Relaxed structures from a DFT study of these cases:
- cleavage on the (0001) plane of SiO2 (P3121); α-quartz structure
- the (0001) surface of SiO2 (P3121); α-quartz structure, cut between atomic planes 0.54 Å apart, with O outermost on both sides

They can include metastable forms, forms that only their symmetry keeps from distorting, and reference structures, such as a clean host or a free molecule. Many lattices were held, and may come from another functional. Learned potentials proposed many of the starting structures, and made any amorphous part.

The crystal (SiO2), relaxed in r2SCAN with the lattice free:
{"group": "P3_121", "cell": {"a": 4.915, "c": 5.412}, "sites": [["O", "6c", 0.1427, 0.7299, 0.4503], ["Si", "3a", 0, 0.4684, "2/3"]]}

A slab (18 O and 9 Si atoms), relaxed in r2SCAN with the first 7 atoms held:
27
Lattice="4.9146 0 0 2.4573 4.2562 0 0 0 30.5" pbc="T T F"
O 5.228 1.757 13.466
O 2.77 2.5 14.004
Si 1.306 2.263 14.637
O 5.694 3.649 15.27
O 1.365 1.149 15.808
Si 2.302 0 16.441
O 3.822 3.107 17.074
O 6.059 2.152 7.927
O 2.514 4.199 8.017
Si 5.084 1.29 8.864
Si 2.2 2.892 8.88
O 3.63 2.055 9.172
O 1.25 0.869 10.107
O 6.102 3.523 10.085
Si 4.86 4.238 10.909
O 3.935 3.19 11.697
O 3.17 0.795 12.062
Si 3.78 2.062 12.82
O 3.236 0.603 17.617
Si 3.796 1.982 18.235
O 5.282 1.748 18.818
O 2.816 2.487 19.435
Si 1.345 2.172 20.049
O 5.663 3.519 20.722
O 1.333 0.971 21.114
Si 4.283 3.772 21.527
O 3.536 2.765 22.369

A slab (18 O and 9 Si atoms), relaxed in r2SCAN with the first 7 atoms held:
27
Lattice="4.9146 0 0 2.4573 4.2562 0 0 0 28.2" pbc="T T F"
Si 2.302 0 12.295
O 3.822 3.107 12.928
O 3.237 0.607 13.466
Si 3.764 1.994 14.099
O 5.228 1.757 14.732
O 2.77 2.5 15.27
Si 1.306 2.263 15.903
O 3.701 2.233 7.42
O 4.757 0.006 7.512
Si 3.795 0.948 8.375
Si 3.424 3.507 8.353
O 2.351 0.133 8.651
O 4.863 1.487 9.58
O 2.535 2.76 9.601
Si 6.093 2.227 10.4
O 5.63 3.58 11.131
O 1.494 1.189 11.592
O 5.694 3.65 16.538
O 1.364 1.154 17.081
Si 4.737 4.238 17.7
O 3.794 3.071 18.292
O 3.217 0.576 18.894
Si 3.682 2.002 19.516
O 5.151 1.843 20.179
O 2.652 2.6 20.592
Si 6.058 2.909 20.99
O 5.556 4.061 21.828

A slab (18 O and 9 Si atoms), relaxed in r2SCAN with the first 7 atoms held:
27
Lattice="4.9146 0 0 2.4573 4.2562 0 0 0 28.2" pbc="T T F"
Si 2.302 0 12.295
O 3.822 3.107 12.928
O 3.237 0.607 13.466
Si 3.764 1.994 14.099
O 5.228 1.757 14.732
O 2.77 2.5 15.27
Si 1.306 2.263 15.903
O 1.061 1.481 6.402
Si 1.817 0.456 7.214
O 3.789 3.249 7.602
O 3.197 0.703 8.023
Si 3.791 2.059 8.68
O 5.253 1.751 9.314
O 2.806 2.502 9.901
Si 1.327 2.269 10.498
O 5.691 3.651 11.119
O 1.363 1.15 11.666
O 5.694 3.651 16.532
O 1.365 1.153 17.079
Si 4.744 4.241 17.7
O 3.802 3.077 18.297
O 3.229 0.583 18.883
Si 3.693 2.003 19.517
O 5.164 1.839 20.175
O 2.664 2.599 20.596
Si 6.068 2.911 20.983
O 5.559 4.077 21.796

A slab (18 O and 9 Si atoms), relaxed in r2SCAN with the first 7 atoms held:
27
Lattice="4.9146 0 0 2.4573 4.2562 0 0 0 29.3" pbc="T T F"
Si 3.764 1.994 12.833
O 5.228 1.757 13.466
O 2.77 2.5 14.004
Si 1.306 2.263 14.637
O 5.694 3.649 15.27
O 1.365 1.149 15.808
Si 2.302 0 16.441
O 4.437 4.033 6.844
Si 3.93 2.868 7.661
O 2.422 2.577 8.073
O 4.839 1.805 8.473
Si 1.387 1.991 9.15
O 1.862 0.595 9.811
O 6.151 3.062 10.36
Si 5.016 4.008 11.001
O 3.858 3.119 11.682
O 3.239 0.637 12.157
O 3.847 3.124 17.118
O 3.229 0.644 17.592
Si 3.421 2.092 18.273
O 2.034 2.601 18.914
O 4.499 1.91 19.464
Si 5.946 2.197 20.124
O 1.601 0.837 20.801
O 5.936 3.386 21.201
Si 2.976 0.581 21.613
O 3.732 1.602 22.43

A slab (18 O and 9 Si atoms), relaxed in r2SCAN with the first 7 atoms held:
27
Lattice="4.9146 0 0 2.4573 4.2562 0 0 0 28.2" pbc="T T F"
Si 2.302 0 12.295
O 3.822 3.107 12.928
O 3.237 0.607 13.466
Si 3.764 1.994 14.099
O 5.228 1.757 14.732
O 2.77 2.5 15.27
Si 1.306 2.263 15.903
O 3.699 2.228 7.42
O 7.206 4.254 7.516
Si 3.79 0.944 8.38
Si 3.419 3.501 8.355
O 2.345 0.129 8.649
O 4.861 1.481 9.582
O 2.534 2.75 9.603
Si 6.088 2.225 10.403
O 5.627 3.583 11.126
O 1.491 1.19 11.595
O 5.782 3.67 16.563
O 1.336 1.064 16.996
Si 2.457 0.148 17.71
O 3.28 1.095 18.726
O 4.376 3.296 18.75
Si 2.813 1.555 20.228
O 1.665 2.683 20.177
Si 5.03 3.112 20.247
O 2.333 0.244 21.027
O 4.138 2.025 21.001

A slab (18 O and 9 Si atoms), relaxed in r2SCAN with the first 7 atoms held:
27
Lattice="4.9146 0 0 2.4573 4.2562 0 0 0 28.2" pbc="T T F"
Si 2.302 0 12.295
O 3.822 3.107 12.928
O 3.237 0.607 13.466
Si 3.764 1.994 14.099
O 5.228 1.757 14.732
O 2.77 2.5 15.27
Si 1.306 2.263 15.903
O 3.556 1.684 7.2
O 6.001 2.362 7.174
Si 2.168 1.457 7.953
Si 4.625 2.6 7.972
O 4.218 4.157 8.02
O 4.789 1.966 9.474
O 2.335 2.113 9.451
Si 6.019 2.205 10.49
O 5.784 3.635 11.201
O 1.304 1.087 11.638
O 5.778 3.67 16.56
O 1.331 1.064 16.997
Si 2.453 0.146 17.708
O 3.275 1.092 18.724
O 4.374 3.291 18.747
Si 2.808 1.551 20.226
O 1.663 2.681 20.178
Si 5.026 3.107 20.245
O 2.326 0.24 21.024
O 4.135 2.018 20.998

A slab (18 O and 9 Si atoms), relaxed in r2SCAN with the first 7 atoms held:
27
Lattice="4.9146 0 0 2.4573 4.2562 0 0 0 28.2" pbc="T T F"
Si 2.302 0 12.295
O 3.822 3.107 12.928
O 3.236 0.607 13.466
Si 3.763 1.993 14.099
O 5.227 1.756 14.732
O 2.77 2.499 15.27
Si 1.306 2.262 15.903
O 6.019 2.419 7.232
O 3.543 1.525 7.319
O 3.118 4.107 7.478
Si 5.032 1.312 7.868
Si 2.557 2.662 7.888
O 5.012 1.506 9.481
O 2.446 2.553 9.511
Si 6.09 2.215 10.46
O 5.595 3.617 11.077
O 1.439 1.218 11.692
O 5.597 3.618 16.506
O 1.441 1.219 17.122
Si 2.408 0.09 17.739
O 3.561 0.668 18.718
O 3.937 3.414 18.687
Si 3.719 0.554 20.33
Si 3.788 3.373 20.311
O 2.256 3.61 20.72
O 4.279 1.95 20.879
O 2.267 0.252 20.967

The crystal (SiO2), relaxed in PBEsol with the lattice free:
{"group": "P3_121", "cell": {"a": 4.949, "c": 5.442}, "sites": [["O", "6c", 0.1445, 0.7323, 0.4515], ["Si", "3a", 0, 0.4699, "2/3"]]}

A slab (36 O and 18 Si atoms), relaxed in r2SCAN with the first 14 atoms held:
54
Lattice="2.4573 -4.2562 0 7.3719 4.2562 0 0 0 28.2" pbc="T T F"
Si 2.302 0 12.295
Si 7.217 0 12.295
O 1.365 -1.149 12.928
O 6.279 -1.149 12.928
O 3.237 0.607 13.466
O 8.151 0.607 13.466
Si 1.306 -2.263 14.099
Si 3.764 1.994 14.099
O 2.77 -2.5 14.732
O 5.228 1.757 14.732
O 5.228 -1.757 15.27
O 7.685 2.5 15.27
Si 3.764 -1.994 15.903
Si 6.221 2.263 15.903
O 3.563 -1.836 7.235
O 6.02 2.42 7.235
O 3.545 1.525 7.321
O 8.46 1.525 7.321
O 0.662 -0.149 7.481
O 5.577 -0.149 7.481
Si 2.577 -2.944 7.87
Si 5.016 -1.595 7.89
Si 5.034 1.312 7.87
Si 7.473 2.661 7.89
O 2.555 -2.75 9.483
O 4.905 -1.704 9.513
O 5.012 1.506 9.483
O 7.362 2.552 9.513
Si 3.633 -2.041 10.461
Si 6.091 2.215 10.461
O 3.14 -0.64 11.079
O 8.055 -0.64 11.079
O 3.896 -3.039 11.694
O 6.353 1.218 11.694
O 3.141 -0.637 16.504
O 8.055 -0.637 16.504
O 3.898 -3.04 17.119
O 6.356 1.217 17.119
Si 2.409 0.089 17.737
Si 7.323 0.089 17.737
O 1.481 -0.844 18.685
O 6.395 -0.844 18.685
O 3.561 0.668 18.715
O 8.476 0.668 18.715
Si 1.331 -0.885 20.308
Si 6.245 -0.885 20.308
Si 3.718 0.553 20.328
Si 8.633 0.553 20.328
O 4.713 -0.648 20.717
O 7.17 3.608 20.717
O 1.822 -2.308 20.877
O 4.279 1.948 20.877
O 2.266 0.252 20.963
O 7.181 0.252 20.963

A slab (36 O and 18 Si atoms), relaxed in r2SCAN with the first 14 atoms held:
54
Lattice="2.4573 -4.2562 0 7.3719 4.2562 0 0 0 28.2" pbc="T T F"
Si 2.303 0 12.295
Si 7.217 0 12.295
O 1.365 -1.149 12.928
O 6.28 -1.149 12.928
O 3.237 0.608 13.466
O 8.152 0.608 13.466
Si 1.307 -2.262 14.099
Si 3.764 1.994 14.099
O 2.771 -2.499 14.732
O 5.228 1.757 14.732
O 5.228 -1.756 15.27
O 7.686 2.5 15.27
Si 3.764 -1.993 15.903
Si 6.222 2.263 15.903
O 3.721 -2.24 7.14
O 6.2 2.027 7.2
O 6.223 -1.374 7.304
O 8.6 1.134 7.416
O 0.83 -0.517 7.545
O 4.192 0.292 7.462
Si 4.716 -1.18 7.834
Si 2.761 -3.293 7.886
Si 4.761 1.747 7.858
Si 7.607 2.289 7.931
O 4.794 -1.474 9.438
O 2.727 -2.963 9.478
O 4.893 1.762 9.476
O 7.407 2.305 9.551
Si 3.645 -2.038 10.438
Si 6.08 2.211 10.475
O 3.02 -0.678 11.028
O 8.173 -0.627 11.15
O 3.996 -2.958 11.709
O 6.269 1.131 11.655
O 7.936 -0.683 16.488
O 3.258 -0.607 16.542
O 3.83 -3.135 17.048
O 6.451 1.303 17.17
Si 2.418 0.095 17.724
Si 7.315 0.079 17.761
O 1.674 -1.009 18.647
O 8.577 0.407 18.721
O 3.402 0.894 18.724
O 6.254 -0.638 18.76
Si 1.588 -1.192 20.267
Si 8.845 0.212 20.313
Si 3.482 0.999 20.343
Si 6.039 -0.426 20.365
O 5.025 0.762 20.74
O 7.407 3.273 20.656
O 2.09 -2.631 20.783
O 5.455 -1.828 20.898
O 2.52 -0.107 21
O 7.454 -0.095 21.06
